Relaxed structures from a DFT study of interstitial Hf near the interface of monoclinic HfO2(001) on amorphous SiO2

They can include metastable forms and reference structures, such as a clean host or a free molecule. Learned potentials proposed many of the starting structures, and made any amorphous part.

A periodic cell (Hf51O178Si39), relaxed in r2SCAN:
268
Lattice="11.4649 0 0 0.1224 11.5557 0 0 0 26.6217" pbc="T T T"
O 10.599 1.635 0.094
O 0.434 4.111 0.121
O 1.253 6.698 0.134
O 7.873 8.777 0.076
O 6.181 4.168 0.296
O 9.634 5.346 0.503
O 0.619 9.296 0.509
O 5.368 7.112 0.589
O 7.419 0.177 0.673
O 2.902 2.569 0.789
Hf 3.489 6.663 0.834
Hf 9.987 9.02 0.974
Hf 5.638 11.495 0.977
Hf 0.86 2.245 1.234
Hf 7.802 4.462 1.234
Hf 9.158 0.761 1.363
Hf 4.735 3.27 1.437
Hf 2.452 10.064 1.477
Hf 0.138 5.575 1.61
Hf 6.78 7.902 1.633
O 1.3 0.287 1.729
O 8.345 2.65 1.776
O 5.909 9.684 1.887
O 3.802 5.023 1.967
O 10.655 7.362 1.983
O 5.519 1.479 2.386
O 7.744 6.163 2.424
O 10.169 10.675 2.366
O 3.32 8.386 2.504
O 0.952 3.856 2.62
O 8.605 8.664 2.686
O 3.979 11.025 2.657
O 10.82 1.713 2.756
O 6.389 4.014 2.845
O 1.726 6.316 2.766
O 10.298 5.107 3.205
O 1.313 9.748 3.234
O 8.162 0.541 3.28
O 3.657 2.913 3.361
O 5.861 7.539 3.456
Hf 0.249 0.004 3.619
Hf 7.207 2.291 3.711
Hf 2.643 4.656 3.741
Hf 9.503 6.977 3.688
Hf 4.857 9.332 3.717
Hf 3.989 1.074 4.061
Hf 10.91 3.342 4.147
Hf 1.8 7.949 4.091
Hf 8.686 10.29 4.078
Hf 6.331 5.673 4.185
O 1.969 0.799 4.39
O 6.67 10.008 4.449
O 8.899 3.035 4.506
O 11.248 7.562 4.531
O 4.364 5.373 4.564
O 5.899 1.311 5.038
O 10.575 10.556 5.011
O 1.347 3.621 5.144
O 8.238 5.934 5.099
O 3.667 8.242 5.131
O 11.184 1.468 5.339
O 4.38 10.72 5.306
O 6.64 3.774 5.403
O 2.08 6.079 5.4
O 8.974 8.388 5.355
O 10.528 4.395 5.944
O 1.384 8.974 5.893
O 8.301 11.287 5.915
O 3.627 1.997 5.958
O 5.985 6.611 6.061
Hf 1.609 1.738 6.301
Hf 8.517 4.059 6.348
Hf 10.88 8.616 6.323
Hf 6.296 10.96 6.281
Hf 3.954 6.353 6.388
Hf 9.927 0.413 6.691
Hf 5.349 2.751 6.731
Hf 3.124 9.65 6.726
Hf 0.798 5.058 6.792
Hf 7.728 7.353 6.782
O 2.147 11.431 7.027
O 8.995 2.235 7.124
O 6.743 9.131 7.099
O 4.398 4.533 7.163
O 11.339 6.858 7.221
O 10.902 10.275 7.621
O 6.238 1.044 7.656
O 1.681 3.346 7.732
O 8.599 5.658 7.758
O 4.027 7.966 7.76
O 0.122 1.289 7.948
O 4.798 10.526 7.912
O 7.048 3.626 8.001
O 2.467 5.918 8.04
O 9.374 8.195 8.026
O 8.85 0.08 8.51
O 2.019 9.292 8.491
O 4.321 2.441 8.566
O 11.171 4.704 8.616
O 6.691 7.039 8.685
Hf 7.935 1.87 8.903
Hf 5.688 8.81 8.935
Hf 1.107 11.108 8.868
Hf 3.346 4.21 8.988
Hf 10.248 6.516 9.064
Hf 4.725 0.594 9.283
Hf 9.396 9.832 9.347
Hf 0.183 2.892 9.376
Hf 7.12 5.208 9.433
Hf 2.512 7.559 9.45
O 2.724 0.255 9.658
O 7.409 9.539 9.727
O 9.658 2.434 9.867
O 5.116 4.897 9.87
O 0.547 7.1 9.913
O 11.274 10.125 10.19
O 6.611 0.839 10.252
O 2.046 3.173 10.316
O 8.984 5.372 10.385
O 4.449 7.735 10.389
O 0.48 0.989 10.542
O 7.35 3.292 10.537
O 5.152 10.235 10.507
O 2.847 5.603 10.642
O 9.702 7.913 10.726
O 4.336 1.605 11.081
O 2.126 8.843 11.099
O 8.986 10.957 11.133
O 11.271 3.87 11.258
Hf 2.331 1.209 11.53
O 6.734 6.12 11.525
Hf 9.23 3.626 11.585
Hf 4.727 5.925 11.637
Hf 7.075 10.466 11.602
Hf 0.126 8.25 11.701
Hf 6.146 2.198 11.794
Hf 10.77 11.537 11.825
Hf 3.869 9.468 11.895
Hf 1.574 4.589 12.035
Hf 8.415 7.035 12.392
O 7.541 8.771 12.381
O 3.034 11.139 12.352
O 5.02 3.857 12.493
O 1.472 6.886 12.574
O 11.03 9.836 12.699
O 9.657 1.658 12.788
O 7.227 0.669 12.876
O 2.554 2.888 12.855
O 4.019 7.721 13.005
O 0.712 0.672 13.144
O 7.625 3.075 13.05
O 9.362 4.95 13.076
O 5.462 10.509 13.094
O 10.486 7.086 13.184
O 3.298 5.401 13.281
O 4.796 1.6 13.618
Si 8.269 1.705 13.642
Si 4.012 3.102 13.552
Si 2.725 6.895 13.594
O 0.489 4.787 13.655
Si 10.599 5.589 13.927
Si 5.038 0.049 14.25
O 1.615 9.845 14.269
O 8.029 6.922 14.367
Si 0.839 11.307 14.464
O 10.782 11.037 15.017
O 3.896 3.526 15.063
O 2.306 7.422 15.072
O 3.928 11.068 15.11
O 8.226 1.673 15.266
O 6.16 0.238 15.387
O 10.395 5.384 15.52
Si 1.608 8.815 15.536
O 8.944 9.107 15.504
O 1.51 0.429 15.73
Si 8.201 7.668 15.77
O 11.516 8.657 15.928
Si 10.331 9.782 15.955
Si 6.91 1.387 16.223
Si 2.893 11.146 16.334
O 6.023 2.746 16.411
Si 4.634 3.595 16.486
O 6.767 7.868 16.472
O 2.429 9.618 16.698
O 4.819 5.172 16.779
O 9.016 6.9 16.973
Si 10.236 5.851 17.052
O 10.18 10.351 17.442
O 3.572 2.99 17.531
O 3.401 0.342 17.609
O 0.117 6.587 17.561
O 4.536 7.727 17.625
O 7.219 0.793 17.694
Si 6.039 8.341 17.818
Si 4.173 6.164 17.893
O 6.286 9.928 17.882
O 2.587 5.989 18.011
O 10.008 4.657 18.167
Si 3.1 1.73 18.406
O 1.519 1.783 18.713
Si 1.195 6.346 18.728
Si 7.034 11.102 18.71
Si 10.057 10.585 19.017
O 4.862 5.698 19.28
O 6.508 7.753 19.278
O 10.76 0.365 19.383
O 8.468 10.692 19.361
Si 10.703 4.373 19.636
O 1.34 7.666 19.629
O 4.015 1.783 19.729
O 0.675 5.123 19.651
Si 0.372 1.479 19.825
O 10.735 9.349 19.818
O 5.975 11.437 19.878
O 10.965 2.825 19.991
Si 6.016 6.451 20.111
O 7.298 5.499 20.297
Si 0.698 8.891 20.44
O 1.783 10.105 20.363
Si 4.824 0.793 20.714
O 9.78 4.959 20.835
O 1.166 0.984 21.168
Si 8.31 5.036 21.467
Si 2.167 11.2 21.508
O 3.772 11.511 21.487
O 5.322 6.737 21.573
O 5.821 1.637 21.668
O 7.835 3.554 21.988
O 5.301 4.12 21.965
O 0.459 8.477 21.995
Si 6.369 2.973 22.369
Si 4.992 5.557 22.638
O 8.22 6.166 22.651
O 1.711 10.532 22.917
O 3.516 5.427 23.251
Si 0.67 9.347 23.348
O 5.968 5.724 23.916
O 10.718 9.914 23.863
O 6.359 2.664 23.978
Si 7.346 6.543 23.976
O 4.751 0.523 24.22
O 6.974 8.095 24.239
O 9.761 0.765 24.371
O 1.61 4.224 24.408
O 10.781 3.07 24.545
O 1.226 8.411 24.549
O 8.178 10.313 24.457
O 3.794 2.995 24.639
Si 3.16 4.583 24.592
O 0.944 0.922 24.7
Si 4.408 10.498 24.741
Si 5.157 1.988 24.795
O 10.817 5.612 24.768
Si 9.69 10.774 24.755
Si 10.974 1.566 25.096
Si 0.184 4.283 25.129
O 8.184 6.036 25.26
Si 7.228 9.314 25.283
O 5.854 10.141 25.69
Hf 2.55 1.402 25.768
Si 9.713 6.256 25.755
O 3.529 5.378 25.909
O 10.147 7.772 25.981
Si 1.346 8.204 26.139
O 5.212 1.765 26.398
O 9.895 10.685 26.371
O 3.608 11.212 26.519
O 2.895 8.566 26.588

A periodic cell (Hf51O178Si39), relaxed in r2SCAN:
268
Lattice="11.4649 0 0 0.1224 11.5557 0 0 0 26.6217" pbc="T T T"
O 3.821 11.009 0.027
O 10.527 1.757 0.101
O 0.457 4.145 0.076
O 1.175 6.705 0.133
O 7.848 8.805 0.065
O 6.141 4.229 0.322
O 9.632 5.345 0.524
O 0.591 9.28 0.536
O 5.352 7.139 0.647
O 7.493 0.127 0.731
O 2.967 2.419 0.731
Hf 3.47 6.699 0.865
Hf 9.974 9.05 0.958
Hf 5.701 11.529 1.016
O 1.411 0.305 1.093
Hf 0.893 2.343 1.15
Hf 7.773 4.481 1.241
Hf 9.191 0.794 1.383
Hf 4.706 3.236 1.428
Hf 2.485 10.053 1.449
Hf 0.122 5.61 1.594
Hf 6.787 7.933 1.64
O 8.341 2.669 1.802
O 3.725 4.985 1.908
O 5.912 9.704 1.917
O 10.625 7.383 1.986
O 5.54 1.48 2.446
O 7.748 6.188 2.434
O 10.21 10.702 2.384
O 3.321 8.396 2.53
O 0.953 3.902 2.589
O 10.968 1.693 2.726
O 8.602 8.706 2.693
O 3.951 11.041 2.699
O 1.72 6.365 2.759
O 6.389 4.036 2.861
O 10.31 5.136 3.232
O 1.33 9.85 3.215
O 8.22 0.582 3.33
O 3.651 2.927 3.36
O 5.882 7.572 3.484
Hf 7.206 2.318 3.729
Hf 2.64 4.681 3.717
Hf 9.497 7.003 3.688
Hf 4.851 9.354 3.728
Hf 0.298 11.548 3.711
Hf 3.983 1.085 4.066
Hf 10.921 3.368 4.133
Hf 1.792 7.99 4.085
Hf 8.658 10.308 4.094
Hf 6.335 5.697 4.185
O 1.939 0.834 4.328
O 8.918 3.053 4.507
O 4.357 5.413 4.534
O 11.242 7.616 4.523
O 6.661 10.051 4.459
O 10.559 10.573 5.047
O 5.898 1.33 5.067
O 1.344 3.635 5.126
O 8.24 5.952 5.111
O 3.654 8.263 5.142
O 11.164 1.471 5.347
O 4.373 10.738 5.325
O 6.647 3.785 5.409
O 2.067 6.106 5.388
O 8.968 8.408 5.367
O 10.537 4.399 5.946
O 1.372 9.012 5.886
O 8.293 11.285 5.95
O 3.614 1.999 5.962
O 5.979 6.611 6.074
Hf 1.602 1.757 6.292
Hf 8.522 4.076 6.349
Hf 10.873 8.625 6.337
Hf 6.285 10.98 6.301
Hf 3.946 6.369 6.379
Hf 9.907 0.433 6.727
Hf 5.345 2.761 6.733
Hf 3.118 9.666 6.731
Hf 0.801 5.073 6.786
Hf 7.721 7.364 6.79
O 2.128 11.447 7.013
O 8.983 2.251 7.136
O 4.377 4.539 7.144
O 6.727 9.138 7.099
O 11.335 6.868 7.218
O 10.89 10.286 7.637
O 6.234 1.057 7.675
O 1.674 3.355 7.721
O 8.599 5.667 7.766
O 4.02 7.977 7.763
O 4.788 10.54 7.922
O 0.114 1.304 7.953
O 7.037 3.642 8.006
O 2.462 5.93 8.036
O 9.37 8.204 8.034
O 8.849 0.101 8.539
O 2.011 9.306 8.493
O 4.318 2.455 8.568
O 11.173 4.718 8.616
O 6.692 7.052 8.693
Hf 7.922 1.89 8.917
Hf 5.682 8.821 8.94
Hf 1.1 11.123 8.871
Hf 3.341 4.222 8.984
Hf 10.244 6.524 9.069
Hf 4.72 0.608 9.292
Hf 0.178 2.907 9.378
Hf 7.116 5.22 9.44
Hf 9.395 9.84 9.36
Hf 2.51 7.569 9.451
O 2.717 0.272 9.654
O 7.405 9.554 9.727
O 9.653 2.456 9.868
O 5.11 4.912 9.864
O 0.544 7.112 9.912
O 11.276 10.139 10.198
O 6.608 0.849 10.264
O 2.042 3.186 10.311
O 8.982 5.387 10.396
O 4.446 7.746 10.392
O 0.473 1.002 10.547
O 7.344 3.305 10.544
O 5.148 10.244 10.51
O 2.843 5.615 10.641
O 9.702 7.926 10.729
O 4.331 1.617 11.084
O 2.125 8.847 11.101
O 8.986 10.955 11.149
O 11.269 3.882 11.261
Hf 2.325 1.22 11.532
O 6.729 6.123 11.527
Hf 9.228 3.634 11.593
Hf 4.722 5.933 11.638
Hf 7.072 10.471 11.608
Hf 0.127 8.254 11.708
Hf 6.143 2.203 11.805
Hf 10.771 11.541 11.834
Hf 3.868 9.474 11.899
Hf 1.571 4.6 12.039
O 3.028 11.146 12.344
Hf 8.416 7.038 12.394
O 7.531 8.769 12.378
O 5.018 3.866 12.492
O 1.473 6.889 12.576
O 11.033 9.838 12.704
O 9.656 1.666 12.789
O 7.226 0.673 12.882
O 2.552 2.897 12.855
O 4.018 7.724 13.008
O 0.715 0.677 13.15
O 7.623 3.079 13.057
O 9.363 4.95 13.086
O 5.458 10.517 13.095
O 10.489 7.085 13.186
O 3.297 5.406 13.283
O 4.795 1.608 13.617
Si 8.27 1.709 13.647
Si 4.009 3.112 13.553
Si 2.724 6.899 13.6
O 0.49 4.792 13.662
Si 10.598 5.591 13.939
Si 5.037 0.057 14.252
O 1.615 9.847 14.274
O 8.044 6.922 14.367
Si 0.842 11.31 14.471
O 10.782 11.044 15.015
O 3.899 3.53 15.066
O 2.302 7.424 15.076
O 3.924 11.076 15.103
O 8.23 1.672 15.269
O 6.159 0.243 15.387
O 10.396 5.381 15.533
Si 1.608 8.819 15.544
O 8.945 9.114 15.498
O 1.51 0.428 15.739
Si 8.214 7.671 15.77
O 11.517 8.67 15.942
Si 10.328 9.792 15.957
Si 6.914 1.387 16.227
Si 2.899 11.148 16.337
O 6.029 2.748 16.411
Si 4.64 3.598 16.488
O 6.773 7.85 16.462
O 2.44 9.618 16.7
O 4.822 5.174 16.778
O 9.043 6.922 16.975
Si 10.25 5.857 17.067
O 10.166 10.371 17.437
O 3.581 2.991 17.532
O 3.417 0.343 17.605
O 0.151 6.571 17.557
O 7.226 0.786 17.691
O 4.559 7.717 17.658
Si 6.07 8.318 17.825
Si 4.196 6.152 17.917
O 6.324 9.904 17.887
O 2.613 5.973 18.057
O 10.003 4.684 18.2
Si 3.111 1.729 18.406
O 1.53 1.777 18.704
Si 1.209 6.341 18.747
Si 7.048 11.095 18.711
Si 10.064 10.591 19.018
O 4.915 5.666 19.281
O 6.574 7.709 19.262
O 10.777 0.361 19.388
O 8.479 10.703 19.375
O 1.349 7.67 19.634
O 4.022 1.78 19.73
Si 10.702 4.374 19.665
O 0.669 5.135 19.679
Si 0.388 1.478 19.822
O 10.743 9.344 19.798
O 5.973 11.427 19.861
O 10.979 2.821 19.98
Si 6.076 6.417 20.108
O 7.339 5.448 20.32
O 1.788 10.112 20.349
Si 0.703 8.898 20.437
Si 4.834 0.785 20.708
O 9.79 4.908 20.895
O 1.19 0.989 21.163
Si 8.317 4.997 21.526
Si 2.187 11.199 21.496
O 3.792 11.496 21.482
O 5.391 6.724 21.564
O 5.829 1.61 21.67
O 5.279 4.089 22.001
O 0.452 8.502 21.992
O 7.811 3.535 22.074
Si 6.338 2.936 22.424
Si 5.006 5.557 22.627
O 8.23 6.147 22.694
O 1.737 10.536 22.905
O 3.518 5.55 23.2
Si 0.66 9.385 23.339
O 10.72 10.006 23.814
O 5.971 5.691 23.922
O 6.298 2.54 24.006
Si 7.329 6.532 24.002
O 6.94 8.084 24.248
O 1.605 4.411 24.329
O 9.622 0.838 24.413
O 8.211 10.272 24.415
O 4.229 0.763 24.5
O 10.878 3.06 24.461
Si 3.153 4.745 24.57
O 1.173 8.443 24.556
O 3.881 3.274 24.737
Si 9.682 10.817 24.74
O 0.724 0.683 24.78
O 10.745 5.593 24.757
Si 5.039 2.132 24.925
Si 4.314 10.533 24.909
Si 10.885 1.591 25.111
Si 0.208 4.312 25.075
O 8.142 6.045 25.314
Si 7.224 9.33 25.251
O 5.908 10.255 25.615
O 3.469 5.629 25.845
Si 9.685 6.253 25.771
Hf 2.326 0.966 25.85
O 10.121 7.774 25.988
Si 1.29 8.201 26.14
O 9.924 10.71 26.355
O 5.381 1.801 26.477
O 2.842 8.559 26.592

A periodic cell (Hf51O178Si39, charge +1, net moment 1 μB), relaxed in r2SCAN:
268
Lattice="11.4649 0 0 0.1224 11.5557 0 0 0 26.6217" pbc="T T T"
O 0.385 4.13 0.02
O 10.349 1.874 0.118
O 1.193 6.66 0.13
O 7.904 8.862 0.086
O 6.13 4.106 0.311
O 9.609 5.364 0.511
O 0.637 9.281 0.495
O 2.747 2.798 0.649
O 5.444 7.089 0.553
O 7.397 0.25 0.652
Hf 3.573 6.636 0.765
Hf 9.999 9.049 1
Hf 5.615 11.492 1.04
Hf 0.746 2.327 1.12
O 1.602 0.415 1.218
Hf 7.751 4.463 1.239
Hf 9.087 0.78 1.401
Hf 4.664 3.229 1.449
Hf 2.478 9.996 1.458
Hf 0.106 5.591 1.584
Hf 6.813 7.922 1.63
O 8.338 2.686 1.852
O 3.766 5.025 1.95
O 5.909 9.675 1.896
O 10.645 7.38 1.991
O 5.555 1.486 2.433
O 7.742 6.165 2.428
O 10.179 10.698 2.399
O 0.896 3.812 2.534
O 3.296 8.356 2.521
O 10.964 1.663 2.697
O 8.604 8.677 2.696
O 3.97 10.986 2.677
O 1.644 6.287 2.816
O 6.345 4.028 2.853
O 10.3 5.118 3.221
O 1.3 9.817 3.174
O 8.157 0.549 3.306
O 3.586 2.882 3.303
O 5.852 7.533 3.433
Hf 7.175 2.315 3.74
Hf 2.624 4.665 3.729
Hf 9.49 6.978 3.703
Hf 4.844 9.314 3.736
Hf 0.3 11.528 3.717
Hf 3.965 1.06 4.058
Hf 10.891 3.353 4.144
Hf 1.775 7.951 4.093
Hf 8.647 10.288 4.111
Hf 6.312 5.68 4.188
O 1.937 0.775 4.348
O 8.905 3.016 4.52
O 11.228 7.592 4.533
O 6.65 10.003 4.459
O 4.336 5.351 4.558
O 10.551 10.562 5.046
O 5.871 1.309 5.057
O 1.323 3.627 5.101
O 8.222 5.936 5.102
O 3.643 8.239 5.134
O 11.158 1.46 5.333
O 4.362 10.717 5.313
O 6.636 3.766 5.405
O 2.062 6.096 5.401
O 8.96 8.394 5.367
O 3.596 2.011 5.927
O 10.52 4.393 5.935
O 1.359 9.011 5.863
O 8.278 11.283 5.935
O 5.961 6.615 6.051
Hf 1.591 1.739 6.297
Hf 10.862 8.612 6.348
Hf 6.267 10.962 6.304
Hf 8.506 4.058 6.362
Hf 3.933 6.349 6.397
Hf 9.894 0.422 6.735
Hf 5.327 2.745 6.739
Hf 3.104 9.651 6.734
Hf 0.785 5.061 6.795
Hf 7.706 7.351 6.797
O 2.131 11.441 7.021
O 8.982 2.242 7.143
O 6.721 9.128 7.102
O 4.386 4.532 7.162
O 11.334 6.86 7.225
O 10.878 10.274 7.635
O 6.219 1.041 7.668
O 1.66 3.341 7.708
O 8.585 5.654 7.761
O 4.005 7.964 7.761
O 0.103 1.287 7.947
O 4.775 10.523 7.917
O 7.025 3.624 8.006
O 2.452 5.91 8.04
O 9.359 8.188 8.031
O 8.831 0.084 8.529
O 1.989 9.286 8.48
O 4.288 2.43 8.552
O 11.157 4.704 8.61
O 6.672 7.034 8.683
Hf 7.912 1.877 8.926
Hf 5.669 8.808 8.946
Hf 1.09 11.109 8.878
Hf 3.333 4.208 8.995
Hf 10.232 6.514 9.078
Hf 4.705 0.593 9.297
Hf 0.163 2.893 9.382
Hf 7.103 5.207 9.45
Hf 9.381 9.825 9.367
Hf 2.497 7.557 9.46
O 2.706 0.248 9.661
O 7.392 9.537 9.728
O 9.641 2.438 9.874
O 5.099 4.888 9.875
O 0.533 7.094 9.919
O 11.264 10.128 10.198
O 6.594 0.841 10.262
O 2.028 3.175 10.305
O 8.973 5.375 10.393
O 4.436 7.734 10.389
O 0.462 0.991 10.543
O 7.336 3.293 10.547
O 5.136 10.235 10.51
O 2.835 5.606 10.644
O 9.69 7.921 10.724
O 4.318 1.614 11.078
O 2.116 8.843 11.095
O 8.972 10.951 11.141
O 11.257 3.871 11.259
Hf 2.312 1.21 11.537
O 6.72 6.114 11.524
Hf 9.218 3.624 11.603
Hf 4.712 5.92 11.649
Hf 7.06 10.465 11.612
Hf 0.116 8.251 11.711
Hf 6.13 2.196 11.81
Hf 10.757 11.537 11.836
Hf 3.859 9.467 11.904
Hf 1.559 4.593 12.043
O 3.023 11.14 12.349
Hf 8.407 7.034 12.4
O 7.522 8.764 12.378
O 5.007 3.856 12.501
O 1.465 6.887 12.577
O 11.014 9.834 12.706
O 9.644 1.661 12.792
O 7.216 0.667 12.883
O 2.54 2.89 12.852
O 4.011 7.712 13.004
O 0.706 0.672 13.142
O 7.611 3.073 13.06
O 9.351 4.947 13.092
O 5.453 10.51 13.093
O 10.48 7.08 13.174
O 3.285 5.398 13.287
O 4.779 1.594 13.616
Si 3.995 3.099 13.558
Si 2.715 6.893 13.603
Si 8.258 1.704 13.653
O 0.475 4.786 13.659
Si 10.589 5.592 13.94
Si 5.031 0.045 14.256
O 1.607 9.847 14.27
O 8.056 6.938 14.372
Si 0.839 11.313 14.47
O 10.783 11.052 15.026
O 3.878 3.514 15.07
O 2.297 7.425 15.076
O 3.926 11.043 15.107
O 8.219 1.671 15.275
O 6.15 0.243 15.392
O 10.404 5.404 15.535
Si 1.597 8.818 15.54
O 8.935 9.139 15.53
O 1.521 0.438 15.724
Si 8.214 7.686 15.778
O 11.504 8.662 15.925
Si 10.332 9.801 15.973
Si 6.902 1.387 16.233
Si 2.894 11.143 16.332
O 6.014 2.746 16.416
Si 4.626 3.597 16.488
O 6.765 7.857 16.453
O 2.415 9.621 16.703
O 4.812 5.176 16.763
O 9.036 6.93 16.984
Si 10.255 5.879 17.069
O 3.567 2.998 17.541
O 10.217 10.37 17.465
O 3.413 0.344 17.597
O 0.145 6.608 17.569
O 4.555 7.726 17.649
O 7.214 0.792 17.702
Si 6.064 8.329 17.813
Si 4.193 6.159 17.901
O 6.316 9.915 17.883
O 2.61 5.99 18.042
O 10.025 4.696 18.196
Si 3.104 1.726 18.401
O 1.528 1.763 18.727
Si 1.219 6.375 18.742
Si 7.046 11.094 18.715
Si 10.075 10.602 19.04
O 6.576 7.72 19.248
O 4.916 5.67 19.265
O 10.764 0.384 19.431
O 8.482 10.699 19.371
O 1.379 7.713 19.62
O 4.022 1.77 19.721
Si 10.727 4.403 19.659
O 0.687 5.173 19.685
Si 0.385 1.497 19.849
O 10.763 9.374 19.851
O 5.975 11.41 19.882
O 10.998 2.853 19.999
Si 6.072 6.429 20.087
O 7.336 5.461 20.314
Si 0.735 8.921 20.449
O 1.81 10.145 20.421
Si 4.832 0.786 20.702
O 9.811 4.957 20.881
O 1.178 1.022 21.207
Si 8.337 5.017 21.498
O 5.381 6.751 21.54
O 3.792 11.538 21.529
O 5.834 1.641 21.64
Si 2.185 11.247 21.556
O 7.867 3.532 22.032
O 5.35 4.135 22.029
O 0.532 8.495 22.009
Si 6.393 2.953 22.369
Si 5.017 5.604 22.623
O 8.233 6.143 22.686
O 1.71 10.616 23.001
O 3.516 5.51 23.168
Si 0.743 9.334 23.369
O 5.943 5.832 23.933
O 6.355 2.513 23.96
Si 7.354 6.588 23.981
O 10.8 9.846 23.95
O 7.101 8.171 24.203
O 10.052 0.736 24.312
O 1.562 4.407 24.291
O 4.262 0.632 24.4
O 10.726 3.185 24.442
Si 3.127 4.663 24.498
O 1.306 8.372 24.547
O 8.312 10.403 24.47
O 3.821 3.147 24.564
Si 5.039 2.065 24.739
O 10.746 5.707 24.736
Si 4.45 10.357 24.764
Si 9.831 10.791 24.798
Si 0.157 4.397 25.027
Si 10.886 1.776 25.18
Si 7.338 9.388 25.248
O 8.13 6.079 25.31
O 0.999 1.53 25.518
O 5.975 10.245 25.573
O 3.506 5.473 25.814
Si 9.666 6.299 25.778
O 10.127 7.809 26.009
Si 1.334 8.152 26.139
Hf 2.913 1.143 26.166
O 5.075 1.781 26.367
O 9.974 10.775 26.422
O 3.814 10.836 26.49
O 2.884 8.481 26.606
